Relaxed structures: MgVPBr

In MgVPBr, every V atom was replaced by Ti, Cr, Ni or Nb. Each began in the structure of MgVPBr, and the atoms and the lattice relaxed within its symmetry.

MgNbPBr (Pmm2), held on the lattice of MgVPBr, relaxed in PBEsol (VASP):
{"group": "Pmm2", "cell": {"a": 3.979, "b": 4.325, "c": 5.641}, "sites": [["Br", "1c", 0.5, 0, 0.1754], ["Mg", "1a", 0, 0, 0.4936], ["Nb", "1d", 0.5, 0.5, 0.8922], ["P", "1b", 0, 0.5, 0.6749]]}
